Relaxed structures from a DFT study of B at the coincidence interface of Ir(111) with O-terminated α-quartz SiO2(0001)

They can include metastable forms and reference structures, such as a clean host or a free molecule. Learned potentials proposed many of the starting structures, and made any amorphous part.

A periodic cell (BIr77O48Si20), relaxed in r2SCAN with the first 25 atoms held:
146
Lattice="9.5154 2.3545 0 -6.7967 7.0634 0 0.8996 0.0481 23.8872" pbc="T T T"
Ir -0.681 1.996 0.01
Ir 1.991 2.03 0.013
Ir 4.711 2.02 0.024
Ir 7.373 2.006 0.012
Ir -2.09 4.313 0.049
Ir -0.788 6.667 0.036
Ir 4.712 6.738 0.035
Ir 0.621 4.396 0.058
Si 3.661 5.939 20.969
Si 1.976 1.242 21.064
Si 6.921 3.018 21.11
Si -1.114 5.531 21.125
O 3.867 4.544 21.793
O -5.101 6.904 21.824
O 6.925 4.425 21.892
O 2.847 6.952 21.947
O -1.066 4.178 21.991
O 1.692 2.418 22.22
O -1.355 6.789 22.16
O 6.952 1.861 22.285
Ir 4.201 4.455 23.779
Ir -5.232 6.776 23.821
Ir 6.935 4.45 23.862
Ir -2.529 6.747 23.866
Ir 2.864 6.812 23.873
Ir 3.333 1.26 2.138
Ir 4.684 3.617 2.116
Ir 7.421 3.605 2.122
Ir -4.818 5.972 2.137
Ir 0.62 5.975 2.13
Ir 1.986 8.324 2.117
Ir 0.622 1.237 2.193
Ir -0.744 3.593 2.201
Ir 1.999 3.611 2.179
Ir -2.112 5.937 2.208
Ir 6.041 5.942 2.178
Ir 3.326 5.962 2.151
Ir -0.744 8.313 2.238
Ir 1.964 0.454 4.371
Ir -2.109 2.808 4.37
Ir 0.622 2.816 4.395
Ir 3.328 2.814 4.37
Ir 6.041 2.822 4.401
Ir 8.776 2.81 4.376
Ir -3.47 5.18 4.397
Ir -0.752 5.163 4.378
Ir 1.975 5.17 4.38
Ir 4.677 5.167 4.388
Ir -2.11 7.528 4.409
Ir 0.602 7.516 4.394
Ir 3.326 7.513 4.388
Ir -0.775 2.047 6.597
Ir 1.973 2.036 6.624
Ir 4.679 2.04 6.616
Ir 7.395 2.044 6.616
Ir -2.124 4.389 6.622
Ir 0.605 4.394 6.603
Ir 3.333 4.394 6.613
Ir 6.026 4.394 6.591
Ir -6.194 6.743 6.589
Ir -3.473 6.742 6.626
Ir 1.963 6.738 6.607
Ir -0.76 6.753 6.62
Ir 4.682 6.752 6.626
Ir 0.584 1.268 8.751
Ir -0.791 3.604 8.813
Ir 4.655 3.595 8.839
Ir 7.4 3.612 8.822
Ir -2.155 5.944 8.845
Ir -4.817 5.961 8.83
Ir 0.609 5.956 8.818
Ir 6.051 5.977 8.843
Ir -0.773 8.297 8.842
Ir 1.94 8.299 8.793
Ir 3.276 1.225 8.888
Ir 1.946 3.597 8.876
Ir 3.331 5.946 8.866
Ir 6.059 2.802 10.943
Ir 8.751 2.784 10.891
Ir -0.77 5.174 10.918
Ir 3.311 7.519 10.91
Ir 0.538 2.84 10.983
Ir 3.343 2.852 11.025
Ir 1.977 5.182 11.005
Ir 4.712 5.234 10.98
Ir -2.101 7.52 11
Ir 0.579 7.517 11.029
Ir 1.952 0.517 11.08
Ir -2.149 2.915 11.059
O 0.383 0.163 12.609
B -3.602 6.824 12.606
O 5.985 5.608 12.655
O -0.504 2.643 12.804
O 3.415 2.909 13.004
O 1.969 5.192 12.952
O 0.608 7.487 13.03
O -4.187 5.75 13.163
O -2.479 7.499 13.174
Si -0.097 1.33 13.686
Si 1.022 6.151 13.839
Si 4.303 1.971 13.932
Si 5.642 6.667 13.859
O 5.736 2.648 14.219
O -0.269 5.29 14.329
O 1.177 1.696 14.579
O 8.259 3.074 14.614
O 4.376 6.061 14.623
O -2.716 4.661 14.895
O 1.852 6.542 15.178
O 3.654 1.6 15.357
Si 6.853 2.88 15.386
Si -1.292 5.053 15.543
Si 2.128 1.319 15.812
Si 3.245 5.989 15.775
O -4.864 6.837 16.207
O 6.635 4.216 16.291
O 3.064 4.481 16.334
O 6.797 1.606 16.361
O -0.995 3.753 16.46
O -1.326 6.367 16.483
O 3.649 6.928 17.011
O 1.8 2.259 17.066
Si -2.051 2.845 17.3
Si -0.611 7.542 17.346
Si 4.048 8.402 17.488
Si 2.448 3.645 17.588
O 6.404 6.083 18.137
O 2.77 9.188 18.059
O 0.645 6.985 18.199
O 1.241 4.448 18.291
O -1.748 8.146 18.324
O -1.164 2.039 18.353
O 3.633 3.294 18.62
O -4.361 5.962 18.651
Si 9.182 3.27 19.122
Si 1.236 5.821 19.146
Si -3.516 4.761 19.324
Si 4.436 2.13 19.397
O 2.773 5.992 19.609
O 0.975 1.532 19.832
O -2.199 5.445 19.947
O 5.65 2.845 20.162
O 8.242 2.663 20.269
O 3.476 1.387 20.469
O 0.335 5.744 20.466
O 5.143 6.426 20.499

A periodic cell (Ir78O48Si20), relaxed in r2SCAN with the first 25 atoms held:
146
Lattice="9.5154 2.3545 0 -6.7967 7.0634 0 0.8996 0.0481 23.8872" pbc="T T T"
Ir -0.681 1.996 0.01
Ir 1.991 2.03 0.013
Ir 4.711 2.02 0.024
Ir 7.373 2.006 0.012
Ir -2.09 4.313 0.049
Ir -0.788 6.667 0.036
Ir 4.712 6.738 0.035
Ir 0.621 4.396 0.058
Si 3.661 5.939 20.969
Si 1.976 1.242 21.064
Si 6.921 3.018 21.11
Si -1.114 5.531 21.125
O 3.867 4.544 21.793
O -5.101 6.904 21.824
O 6.925 4.425 21.892
O 2.847 6.952 21.947
O -1.066 4.178 21.991
O 1.692 2.418 22.22
O -1.355 6.789 22.16
O 6.952 1.861 22.285
Ir 4.201 4.455 23.779
Ir -5.232 6.776 23.821
Ir 6.935 4.45 23.862
Ir -2.529 6.747 23.866
Ir 2.864 6.812 23.873
Ir 3.337 1.256 2.14
Ir 4.689 3.612 2.12
Ir 7.423 3.609 2.12
Ir -4.816 5.971 2.138
Ir 0.626 5.971 2.127
Ir 1.991 8.319 2.121
Ir 0.627 1.234 2.195
Ir -0.735 3.59 2.204
Ir 2.006 3.609 2.186
Ir -2.107 5.933 2.212
Ir 6.041 5.942 2.176
Ir 3.328 5.959 2.155
Ir -0.737 8.306 2.231
Ir -2.103 2.808 4.37
Ir 0.628 2.808 4.402
Ir 3.34 2.805 4.379
Ir 6.055 2.807 4.392
Ir 8.779 2.811 4.372
Ir -3.458 5.174 4.393
Ir -0.74 5.159 4.385
Ir 1.983 5.164 4.392
Ir 4.692 5.156 4.39
Ir -4.823 7.511 4.377
Ir -2.095 7.52 4.414
Ir 0.625 7.518 4.387
Ir 3.342 7.506 4.406
Ir -0.744 2.025 6.625
Ir 1.984 2.027 6.623
Ir 4.697 2.03 6.619
Ir 7.413 2.033 6.622
Ir -2.096 4.371 6.631
Ir 0.623 4.384 6.613
Ir 3.347 4.38 6.62
Ir 6.051 4.384 6.598
Ir -6.179 6.732 6.603
Ir -3.449 6.731 6.629
Ir -0.73 6.748 6.611
Ir 1.977 6.727 6.62
Ir 4.7 6.733 6.617
Ir 0.614 1.252 8.784
Ir -0.764 3.588 8.828
Ir 4.685 3.575 8.833
Ir 7.423 3.587 8.823
Ir 0.627 5.942 8.842
Ir 6.088 5.943 8.837
Ir -4.826 5.958 8.771
Ir -2.104 5.957 8.849
Ir 1.977 8.266 8.845
Ir 3.328 1.238 8.884
Ir 1.966 3.591 8.884
Ir 3.343 5.91 8.877
Ir -0.743 8.274 8.866
Ir 8.776 2.768 10.943
Ir 1.907 0.507 10.972
Ir 3.338 2.816 11.024
Ir 6.09 2.795 10.955
Ir 0.556 2.855 10.99
Ir 4.769 5.136 10.985
Ir -0.776 5.194 10.967
Ir 2.001 5.16 11.022
Ir -3.489 5.252 10.972
Ir 3.385 7.505 10.965
Ir -2.09 7.534 11.059
Ir 0.625 7.512 11.054
Ir -2.1 2.869 11.272
O 0.346 0.263 12.682
O 4.868 7.616 12.715
O -0.585 2.719 12.811
O 5.96 5.238 12.809
O 3.335 2.814 12.974
O 1.979 5.162 12.963
O 0.709 7.497 13.028
O -2.125 7.594 13.027
Si -0.183 1.401 13.737
Si 1.025 6.132 13.843
Si 5.493 6.524 13.765
Si 4.317 1.881 13.859
O 5.618 2.744 14.292
O -0.316 5.318 14.26
O 8.147 3.159 14.631
O -2.852 4.89 14.598
O 1.045 1.825 14.662
O 4.386 5.919 14.739
O 3.583 1.445 15.234
O 1.836 6.483 15.199
Si 6.758 2.893 15.42
Si -1.451 5.119 15.386
Si 2.079 1.276 15.767
Si 3.209 5.921 15.835
O -5.003 6.791 16.126
O 6.777 1.565 16.332
O -1.228 3.78 16.271
O 6.533 4.167 16.402
O 3.005 4.421 16.387
O -1.421 6.376 16.407
O 1.866 2.148 17.101
O 3.598 6.888 17.055
Si 7.419 5.208 17.28
Si -0.645 7.493 17.3
Si 4.004 8.383 17.463
Si 2.432 3.561 17.633
O 0.605 6.87 18.125
O 2.75 9.174 18.082
O 6.404 6.066 18.189
O -1.062 2.11 18.253
O 1.216 4.345 18.349
O -1.736 8.112 18.326
O -4.354 5.969 18.586
O 3.636 3.262 18.657
Si 9.193 3.315 19.086
Si 1.221 5.764 19.132
Si -3.528 4.789 19.321
Si 4.445 2.087 19.405
O 2.754 5.958 19.615
O 0.984 1.544 19.829
O -2.214 5.467 19.959
O 8.225 2.738 20.228
O 5.643 2.809 20.184
O 3.482 1.348 20.48
O 0.327 5.752 20.461
O 5.123 6.469 20.502

A periodic cell (BIr78O48Si20), relaxed in r2SCAN with the first 25 atoms held:
147
Lattice="9.5154 2.3545 0 -6.7967 7.0634 0 0.8996 0.0481 23.8872" pbc="T T T"
Ir -0.681 1.996 0.01
Ir 1.991 2.03 0.013
Ir 4.711 2.02 0.024
Ir 7.373 2.006 0.012
Ir -2.09 4.313 0.049
Ir -0.788 6.667 0.036
Ir 4.712 6.738 0.035
Ir 0.621 4.396 0.058
Si 3.661 5.939 20.969
Si 1.976 1.242 21.064
Si 6.921 3.018 21.11
Si -1.114 5.531 21.125
O 3.867 4.544 21.793
O -5.101 6.904 21.824
O 6.925 4.425 21.892
O 2.847 6.952 21.947
O -1.066 4.178 21.991
O 1.692 2.418 22.22
O -1.355 6.789 22.16
O 6.952 1.861 22.285
Ir 4.201 4.455 23.779
Ir -5.232 6.776 23.821
Ir 6.935 4.45 23.862
Ir -2.529 6.747 23.866
Ir 2.864 6.812 23.873
Ir 3.346 1.251 2.131
Ir 4.694 3.604 2.115
Ir 7.432 3.602 2.116
Ir -4.808 5.963 2.135
Ir 0.634 5.961 2.124
Ir 3.338 5.954 2.143
Ir 1.996 8.313 2.113
Ir 0.636 1.225 2.189
Ir -0.727 3.582 2.198
Ir 2.014 3.599 2.177
Ir -2.098 5.928 2.209
Ir 6.051 5.933 2.171
Ir -0.732 8.298 2.224
Ir -2.086 2.789 4.358
Ir 0.647 2.793 4.389
Ir 3.359 2.794 4.37
Ir 6.076 2.789 4.39
Ir 8.794 2.792 4.362
Ir -0.722 5.143 4.375
Ir 4.709 5.137 4.377
Ir -3.441 5.155 4.383
Ir 2.005 5.151 4.37
Ir -4.806 7.495 4.364
Ir -2.075 7.504 4.404
Ir 0.641 7.495 4.366
Ir 3.355 7.49 4.385
Ir -0.711 1.999 6.605
Ir 2.012 2.001 6.604
Ir 4.719 2.002 6.612
Ir 7.438 2.006 6.602
Ir 3.37 4.341 6.591
Ir -2.075 4.351 6.604
Ir 0.648 4.36 6.596
Ir 6.072 4.359 6.589
Ir -6.145 6.709 6.585
Ir -3.421 6.709 6.606
Ir -0.708 6.723 6.597
Ir 2.007 6.703 6.6
Ir 4.725 6.713 6.598
Ir 0.661 1.216 8.78
Ir 3.389 1.233 8.831
Ir -0.694 3.579 8.764
Ir 7.45 3.56 8.79
Ir -4.777 5.922 8.778
Ir -2.074 5.943 8.844
Ir 0.664 5.929 8.819
Ir 3.362 5.888 8.82
Ir 6.107 5.912 8.786
Ir 1.994 8.255 8.782
Ir 2.002 3.566 8.874
Ir 4.708 3.581 8.856
Ir -0.711 8.255 8.861
Ir 2.027 0.427 10.925
Ir -2.017 2.762 10.948
Ir 6.113 2.814 10.95
Ir 8.796 2.755 10.901
Ir -0.724 5.133 10.929
Ir 3.381 7.534 10.948
Ir 0.615 2.778 11.002
Ir 3.379 2.801 11.014
Ir -3.409 5.118 10.974
Ir 2.016 5.144 11.012
Ir 4.79 5.177 10.993
Ir 0.655 7.481 11.035
Ir -2.066 7.505 11.06
O 5.688 6.295 12.671
O -0.612 2.669 12.82
B 3.437 8.487 12.791
O 9.285 2.447 12.949
O 3.398 2.845 12.962
O 1.923 5.072 12.955
O 0.683 7.417 13.016
O -2.049 7.651 13.035
O 4.257 8.235 13.823
Si -0.31 1.48 13.883
Si 4.377 1.932 13.868
Si 1.036 6.08 13.859
Si 5.321 7.018 14.081
O 5.648 2.84 14.343
O -0.277 5.298 14.406
O 1.112 1.663 14.572
O -2.88 5.277 14.739
O 8.091 3.465 14.954
O 4.58 5.939 15.001
O 1.945 6.498 15.135
O 3.633 1.507 15.247
Si -1.456 5.182 15.495
Si 6.679 2.985 15.578
Si 2.13 1.299 15.772
Si 3.255 5.991 15.927
O -1.408 3.75 16.25
O -4.835 6.856 16.307
O 6.765 1.577 16.35
O 3.046 4.502 16.477
O -1.323 6.348 16.592
O 6.361 4.133 16.678
O 1.792 2.27 17.011
O 3.495 7.034 17.124
Si 7.286 5.273 17.375
Si -0.607 7.55 17.392
Si 3.96 8.502 17.563
Si 2.392 3.616 17.652
O 9.488 2.324 18
O 6.279 6.232 18.179
O 0.665 7.007 18.233
O 1.166 4.425 18.325
O -1.163 2.292 18.41
O -1.742 8.166 18.36
O 3.543 3.251 18.711
O -4.519 6.056 18.799
Si 9.15 3.44 19.109
Si 1.23 5.812 19.159
Si 4.422 2.121 19.441
Si -3.589 4.875 19.396
O 2.776 5.952 19.61
O 0.98 1.597 19.839
O -2.228 5.512 19.97
O 8.228 2.748 20.227
O 5.629 2.855 20.191
O 3.49 1.345 20.512
O 0.335 5.752 20.482
O 5.142 6.469 20.576

A periodic cell (Ir78O48Si20), relaxed in r2SCAN with the first 25 atoms held:
146
Lattice="9.5154 2.3545 0 -6.7967 7.0634 0 0.8996 0.0481 23.8872" pbc="T T T"
Ir -0.681 1.996 0.01
Ir 1.991 2.03 0.013
Ir 4.711 2.02 0.024
Ir 7.373 2.006 0.012
Ir -2.09 4.313 0.049
Ir -0.788 6.667 0.036
Ir 4.712 6.738 0.035
Ir 0.621 4.396 0.058
Si 3.661 5.939 20.969
Si 1.976 1.242 21.064
Si 6.921 3.018 21.11
Si -1.114 5.531 21.125
O 3.867 4.544 21.793
O -5.101 6.904 21.824
O 6.925 4.425 21.892
O 2.847 6.952 21.947
O -1.066 4.178 21.991
O 1.692 2.418 22.22
O -1.355 6.789 22.16
O 6.952 1.861 22.285
Ir 4.201 4.455 23.779
Ir -5.232 6.776 23.821
Ir 6.935 4.45 23.862
Ir -2.529 6.747 23.866
Ir 2.864 6.812 23.873
Ir 3.355 1.246 2.138
Ir 4.707 3.599 2.126
Ir 7.442 3.6 2.122
Ir -4.797 5.961 2.137
Ir 0.644 5.959 2.127
Ir 3.349 5.952 2.149
Ir 2.007 8.311 2.117
Ir 0.648 1.222 2.196
Ir -0.716 3.579 2.203
Ir 2.025 3.599 2.185
Ir -2.089 5.923 2.218
Ir 6.063 5.93 2.18
Ir -0.719 8.291 2.23
Ir -2.063 2.781 4.369
Ir 0.669 2.783 4.401
Ir 3.38 2.786 4.378
Ir 6.1 2.779 4.4
Ir 8.819 2.782 4.376
Ir -3.421 5.148 4.4
Ir -0.7 5.135 4.385
Ir 2.028 5.144 4.383
Ir 4.731 5.13 4.394
Ir -4.785 7.487 4.379
Ir -2.054 7.497 4.418
Ir 0.666 7.488 4.38
Ir 3.378 7.483 4.4
Ir -0.674 1.981 6.622
Ir 2.045 1.992 6.619
Ir 4.744 1.988 6.626
Ir 7.47 1.993 6.614
Ir -2.044 4.337 6.618
Ir 0.681 4.348 6.609
Ir 3.402 4.342 6.628
Ir 6.104 4.345 6.605
Ir -6.112 6.694 6.612
Ir -3.399 6.695 6.638
Ir -0.677 6.712 6.612
Ir 2.04 6.69 6.618
Ir 4.752 6.701 6.616
Ir 0.701 1.192 8.836
Ir 7.507 3.537 8.811
Ir -0.653 3.559 8.771
Ir -4.743 5.895 8.821
Ir 0.71 5.916 8.836
Ir 6.156 5.885 8.799
Ir 3.417 1.218 8.866
Ir 2.044 3.556 8.89
Ir 4.753 3.56 8.86
Ir -2.025 5.93 8.851
Ir 3.405 5.897 8.902
Ir -0.663 8.241 8.868
Ir 2.058 8.232 8.854
Ir 8.867 2.717 10.942
Ir -0.668 5.121 10.943
Ir -1.941 2.737 10.973
Ir 0.672 2.768 11.029
Ir 3.429 2.799 11.025
Ir 6.156 2.788 10.959
Ir -3.31 5.062 10.971
Ir 2.049 5.117 11.048
Ir 4.866 5.131 11.019
Ir -4.713 7.461 10.975
Ir 0.696 7.457 11.038
Ir -2.018 7.493 11.065
Ir 3.507 7.503 11.058
O 5.815 6.058 12.653
O -0.63 2.783 12.785
O 8.896 2.554 12.853
O 3.448 2.861 12.961
O 1.883 5.054 12.988
O 0.677 7.397 12.987
O -2.021 7.649 13.03
O 4.112 7.96 12.993
Si -0.398 1.482 13.795
Si 5.156 7.02 13.825
Si 4.397 1.923 13.875
Si 0.936 6.05 13.855
O -0.461 5.319 14.259
O 1.086 1.618 14.406
O 5.675 2.808 14.358
O -3.093 5.351 14.578
O 4.376 6.057 14.844
O 8.106 3.571 15.019
O 3.586 1.48 15.204
O 1.74 6.417 15.21
Si -1.659 5.254 15.35
Si 6.703 3.002 15.593
Si 2.053 1.277 15.652
Si 3.148 5.993 15.882
O -1.596 3.854 16.168
O -4.976 6.823 16.156
O 6.799 1.601 16.382
O 3.05 4.487 16.432
O -1.429 6.439 16.427
O 6.306 4.146 16.673
O 1.744 2.252 16.9
O 3.444 7.01 17.092
Si 7.257 5.29 17.329
Si -0.62 7.513 17.33
Si 3.934 8.483 17.489
Si 2.4 3.558 17.582
O 9.493 2.298 18.007
O 0.632 6.871 18.133
O 6.28 6.175 18.242
O -1.109 2.301 18.279
O 1.2 4.34 18.329
O -1.698 8.095 18.385
O 3.564 3.156 18.613
O -4.478 6.051 18.675
Si 9.155 3.462 19.063
Si 1.228 5.747 19.127
Si 4.438 2.077 19.42
Si -3.596 4.89 19.381
O 2.765 5.923 19.613
O 0.978 1.594 19.833
O -2.247 5.528 19.985
O 5.614 2.838 20.204
O 8.205 2.806 20.186
O 3.486 1.336 20.504
O 0.324 5.733 20.451
O 5.114 6.529 20.577

A slab (BIr78O48Si20), relaxed in r2SCAN with the first 25 atoms held:
147
Lattice="9.5154 2.3545 0 -6.7967 7.0634 0 0 0 35.48" pbc="T T F"
Si 3.661 5.939 15.06
Si 1.976 1.242 15.155
Si 6.921 3.018 15.202
Si -1.114 5.531 15.216
O 3.867 4.544 15.885
O -5.101 6.904 15.916
O 6.925 4.425 15.984
O 2.847 6.952 16.038
O -1.066 4.178 16.082
O 1.692 2.418 16.311
O -1.355 6.789 16.251
O 6.952 1.861 16.377
Ir 4.201 4.455 17.87
Ir -5.232 6.776 17.913
Ir 0.219 2.044 17.989
Ir 2.89 2.078 17.992
Ir 5.61 2.068 18.002
Ir 8.272 2.054 17.991
Ir -3.903 4.432 18.013
Ir -1.19 4.361 18.028
Ir 1.52 4.444 18.036
Ir 6.935 4.45 17.953
Ir -2.529 6.747 17.958
Ir 0.112 6.715 18.015
Ir 2.864 6.812 17.964
B -1.187 1.95 6.162
O -0.582 0.762 6.35
O 3.78 2.847 6.489
O -4.273 4.931 6.548
O 0.691 6.352 6.484
O -1.278 2.69 7.296
O 3.178 3.908 7.54
O -4.885 6.086 7.49
O 0.12 7.479 7.487
Si -0.476 1.319 7.948
Si 4.165 2.721 8.059
Si -3.922 4.945 8.132
Si 0.944 6.205 8.078
O 0.986 1.605 8.484
O 5.637 3.075 8.557
O -2.464 5.343 8.63
O 2.377 6.425 8.73
O 3.555 1.559 8.988
O 8.188 2.893 9.042
O 0.145 5.121 8.954
O 4.961 6.186 9.114
Si 2.087 1.344 9.643
Si 6.72 2.778 9.723
Si -1.291 5.027 9.696
Si 3.504 6.056 9.824
O -4.821 6.913 10.245
O -1.472 3.537 10.274
O -0.244 8.355 10.292
O 3.294 4.568 10.416
O 1.866 2.406 10.829
O 6.561 3.852 10.915
O -1.36 6.085 10.909
O 3.422 7.126 11.02
Si -2.198 2.8 11.522
Si -5.533 6.192 11.531
Si -0.684 7.414 11.538
Si 2.511 3.695 11.561
O 0.024 0.024 12.03
O 1.281 4.526 12.195
O -3.246 3.769 12.255
O 0.667 7.053 12.344
O -1.79 8.129 12.447
O -1.075 2.349 12.573
O 3.576 3.237 12.671
O -4.46 6.007 12.717
Si -0.338 1.072 13.213
Si 1.257 5.808 13.202
Si -3.576 4.844 13.436
Si 4.418 2.139 13.508
O 2.788 5.945 13.683
O 1.017 1.573 13.903
O -2.235 5.495 14.041
O 5.647 2.862 14.233
O 8.224 2.728 14.293
O 0.319 5.653 14.486
O 3.484 1.392 14.585
O 5.121 6.492 14.616
Ir -1.186 1.298 20.098
Ir 4.237 1.306 20.115
Ir 5.588 3.658 20.107
Ir -3.913 6.014 20.118
Ir 1.524 6.014 20.111
Ir 4.231 6.008 20.135
Ir 2.892 8.372 20.095
Ir 1.532 1.28 20.177
Ir -2.566 3.629 20.155
Ir 0.166 3.637 20.184
Ir 2.902 3.655 20.165
Ir -1.207 5.981 20.191
Ir 0.158 8.353 20.216
Ir 0.164 0.497 22.355
Ir -1.201 2.848 22.352
Ir 1.529 2.85 22.383
Ir 6.96 2.849 22.383
Ir 4.242 2.851 22.355
Ir -2.561 5.212 22.374
Ir 0.161 5.203 22.366
Ir 2.89 5.21 22.366
Ir 5.597 5.201 22.374
Ir -3.918 7.552 22.36
Ir -1.192 7.563 22.394
Ir 1.527 7.557 22.357
Ir 4.241 7.554 22.382
Ir 0.166 2.066 24.597
Ir 2.884 2.067 24.604
Ir 5.601 2.068 24.607
Ir 8.32 2.071 24.6
Ir -3.916 4.419 24.603
Ir -1.197 4.418 24.601
Ir 1.524 4.42 24.598
Ir 4.243 4.419 24.601
Ir 6.961 4.42 24.597
Ir -5.274 6.774 24.594
Ir -2.557 6.774 24.602
Ir 0.167 6.776 24.6
Ir 2.883 6.775 24.595
Ir -1.196 1.284 26.803
Ir 1.525 1.282 26.811
Ir 4.243 1.28 26.801
Ir -2.557 3.641 26.805
Ir 0.165 3.636 26.804
Ir 2.882 3.637 26.813
Ir 5.6 3.638 26.807
Ir -3.917 5.99 26.812
Ir -1.192 5.992 26.807
Ir 1.526 5.995 26.795
Ir 4.24 5.99 26.821
Ir 0.166 8.347 26.824
Ir 2.883 8.349 26.8
Ir 0.165 0.5 28.976
Ir -1.194 2.849 28.975
Ir 1.525 2.857 28.983
Ir 4.245 2.85 28.976
Ir 6.96 2.858 28.982
Ir -2.552 5.214 28.978
Ir 0.167 5.204 28.975
Ir 2.879 5.206 28.98
Ir 5.61 5.207 28.98
Ir -3.911 7.562 28.978
Ir -1.195 7.557 28.98
Ir 1.53 7.562 28.978
Ir 4.239 7.559 28.982

A slab (Ir78O48Si20), relaxed in r2SCAN with the first 25 atoms held:
146
Lattice="9.5154 2.3545 0 -6.7967 7.0634 0 0 0 35.48" pbc="T T F"
Si 3.661 5.939 15.06
Si 1.976 1.242 15.155
Si 6.921 3.018 15.202
Si -1.114 5.531 15.216
O 3.867 4.544 15.885
O -5.101 6.904 15.916
O 6.925 4.425 15.984
O 2.847 6.952 16.038
O -1.066 4.178 16.082
O 1.692 2.418 16.311
O -1.355 6.789 16.251
O 6.952 1.861 16.377
Ir 4.201 4.455 17.87
Ir -5.232 6.776 17.913
Ir 0.219 2.044 17.989
Ir 2.89 2.078 17.992
Ir 5.61 2.068 18.002
Ir 8.272 2.054 17.991
Ir -3.903 4.432 18.013
Ir -1.19 4.361 18.028
Ir 1.52 4.444 18.036
Ir 6.935 4.45 17.953
Ir -2.529 6.747 17.958
Ir 0.112 6.715 18.015
Ir 2.864 6.812 17.964
O -1.038 1.63 6.498
O 3.726 2.915 6.501
O -4.234 4.863 6.528
O 0.686 6.343 6.506
O -1.4 2.828 7.511
O -4.857 6.011 7.462
O 0.128 7.461 7.52
O 3.144 3.935 7.604
Si -0.587 1.524 8.049
Si 4.14 2.727 8.055
Si -3.882 4.88 8.108
Si 0.962 6.186 8.092
O 0.941 1.607 8.489
O 5.607 3.059 8.577
O -2.449 5.327 8.646
O 2.394 6.426 8.745
O 3.525 1.546 8.962
O 0.172 5.12 9.004
O 8.184 2.907 9.09
O 4.987 6.156 9.126
Si 2.058 1.34 9.617
Si 6.704 2.781 9.725
Si -1.278 5.021 9.709
Si 3.525 6.043 9.823
O -4.832 6.915 10.246
O -1.457 3.533 10.306
O -0.257 8.361 10.317
O 3.298 4.564 10.438
O 1.862 2.392 10.828
O 6.531 3.852 10.93
O -1.366 6.074 10.932
O 3.449 7.106 11.034
Si -2.21 2.787 11.528
Si -5.529 6.185 11.521
Si -0.684 7.406 11.542
Si 2.508 3.678 11.555
O -6.774 7.063 12.05
O 1.281 4.501 12.217
O -3.247 3.761 12.279
O 0.669 7.04 12.353
O -1.777 8.105 12.488
O -1.097 2.328 12.593
O 3.566 3.219 12.681
O -4.461 6.012 12.726
Si -0.341 1.057 13.212
Si 1.255 5.793 13.2
Si -3.582 4.847 13.436
Si 4.417 2.131 13.512
O 2.785 5.936 13.696
O 1.009 1.569 13.916
O -2.245 5.496 14.062
O 8.232 2.719 14.316
O 5.637 2.867 14.254
O 0.323 5.649 14.5
O 3.489 1.396 14.611
O 5.119 6.504 14.637
Ir -1.187 1.298 20.098
Ir 4.238 1.305 20.116
Ir 5.588 3.658 20.107
Ir -3.914 6.014 20.118
Ir 1.524 6.014 20.11
Ir 4.231 6.008 20.134
Ir 2.893 8.371 20.095
Ir 1.532 1.28 20.176
Ir -2.566 3.63 20.155
Ir 0.166 3.638 20.183
Ir 2.902 3.655 20.164
Ir -1.207 5.981 20.19
Ir 0.158 8.353 20.215
Ir 0.164 0.497 22.354
Ir -1.202 2.848 22.352
Ir 1.529 2.85 22.383
Ir 6.96 2.849 22.384
Ir 4.241 2.851 22.355
Ir -2.561 5.212 22.374
Ir 0.16 5.203 22.366
Ir 2.89 5.21 22.366
Ir 5.597 5.201 22.375
Ir -3.919 7.552 22.36
Ir -1.192 7.563 22.394
Ir 1.527 7.557 22.357
Ir 4.241 7.553 22.382
Ir 0.165 2.066 24.597
Ir 2.884 2.067 24.604
Ir 5.601 2.068 24.607
Ir 8.32 2.072 24.6
Ir -3.917 4.419 24.602
Ir -1.197 4.418 24.601
Ir 1.523 4.42 24.598
Ir 4.242 4.419 24.601
Ir 6.961 4.42 24.597
Ir -5.274 6.774 24.594
Ir -2.558 6.774 24.601
Ir 0.166 6.776 24.6
Ir 2.883 6.775 24.595
Ir -1.196 1.285 26.803
Ir 1.524 1.282 26.811
Ir 4.243 1.281 26.801
Ir -2.557 3.641 26.805
Ir 0.164 3.636 26.804
Ir 2.882 3.637 26.813
Ir 5.6 3.638 26.807
Ir -3.918 5.99 26.812
Ir -1.192 5.992 26.807
Ir 1.525 5.995 26.795
Ir 4.24 5.991 26.821
Ir 0.166 8.347 26.823
Ir 2.883 8.349 26.8
Ir 0.165 0.5 28.976
Ir -1.194 2.849 28.975
Ir 1.524 2.857 28.983
Ir 4.244 2.85 28.975
Ir 6.959 2.858 28.981
Ir -2.552 5.214 28.978
Ir 0.167 5.204 28.975
Ir 2.879 5.206 28.98
Ir 5.609 5.208 28.98
Ir -3.912 7.562 28.978
Ir -1.196 7.557 28.98
Ir 1.529 7.563 28.978
Ir 4.239 7.56 28.982
